Relaxed structures from a DFT study of the gas-phase abstraction AlCl3 + H → AlCl2 + HCl

They can include metastable forms and fragments. Learned potentials proposed many of the starting structures.

The reactants' complex (1 Al, 3 Cl and 1 H atoms, doublet), relaxed in ωB97X-D3(BJ):
5
pbc="F F F"
Al 0.066 -0.329 -0.124
Cl 0.452 -1.115 1.757
Cl -1.816 -0.551 -0.969
Cl 1.633 0.401 -1.274
H -0.336 1.594 0.61
